BaSrCo2Ga2Sn4 (Amm2)

BaSrCo2Ga2Sn4 was built from BaPtGaSn2 (I4mm; itself a constructed crystal) by replacing 50% of the Ba by Sr in an ordered pattern, then replacing Pt by Co.

Structure relaxed by r2SCAN in our DFT code. Also run on that structure: rVV10 (VASP). Relaxed separately: PBEsol (our DFT code) and the machine-learned potential PET-OMat-S.

Computing times, on virtual CPUs of a shared AMD EPYC server
Method | k-points | One run
r2SCAN (our DFT code) | 6×6×5 | 2.4 min on 1 CPU
PBEsol (our DFT code) | 6×6×5 | 80 s on 1 CPU
rVV10 (VASP) | 6×6×5 | not given
rMS-RPBEl (VASP) | 6×6×5 | not given
r2SCAN+rVV10 (our DFT code) | 6×6×5 | 1.8 min on 6 CPUs
PET-OMat-S | n/a | under 1 s on 1 CPU
PBEsol+DMFT (w2dynamics) | 6×6×6 | not given
One run is the wall time to compute the 10-atom cell from scratch, at fixed geometry with those k-points, plus any analysis of its bands, orbitals and charges, which differs between methods. DMFT's k-points and times are for primitive cells, which can have fewer atoms, and one run covers its bands and all the iterations of its loop.

The properties listed below are for a state with no moment on Co. The density of states is a broadened average over interpolated bands, and can be 20% or more from the value at the Fermi level itself.

The crystal is orthorhombic (Amm2). Its primitive cell in POSCAR format:
BaSrCo2Ga2Sn4
1.0
-2.3282 -2.3282 -5.3546
2.3282 2.3282 -5.3546
4.66 -4.66 0
Ga Sn Sr Ba Co
2 4 1 1 2
Direct
0.4316 0.4316 0
0.9311 0.9311 0.5
0.491 0.9959 0.7532
0.9959 0.491 0.2468
0.9959 0.491 0.7532
0.491 0.9959 0.2468
0.9914 0.9914 0
0.4951 0.4951 0.5
0.1467 0.1467 0.5
0.6477 0.6477 0

At 0 K, r2SCAN finds no imaginary vibration at the zone centre.

Property | Method and value
Formation energy (eV/atom) | r2SCAN gives −0.311, PBEsol gives −0.403, PET-OMat-S gives −0.355
Volume per atom (Å³) | r2SCAN gives 23.24, PBEsol gives 22.58, PET-OMat-S gives 23.92
Bulk modulus (GPa) | PBEsol gives 67, PET-OMat-S gives 57
Density of states at E_F (states/eV per atom) | r2SCAN gives 0.62, PBEsol gives 0.66, rVV10 gives 0.68
Shear modulus (GPa) | PBEsol gives 30, PET-OMat-S gives 27
Debye temperature from elasticity (K) | PBEsol gives 244, PET-OMat-S gives 234
Highest phonon at Γ (cm⁻¹) | r2SCAN gives 250, PBEsol gives 261, PET-OMat-S gives 246

It has no band gap in r2SCAN. Dynamical mean-field theory (PBEsol+DMFT in w2dynamics; U = 7.3 eV and J = 0.88 eV on Co d) describes the paramagnet at 600 K. Such results depend on U and J. The paramagnet is a Fermi liquid. It has a mass enhancement of 1.3 and no large unscreened d moment.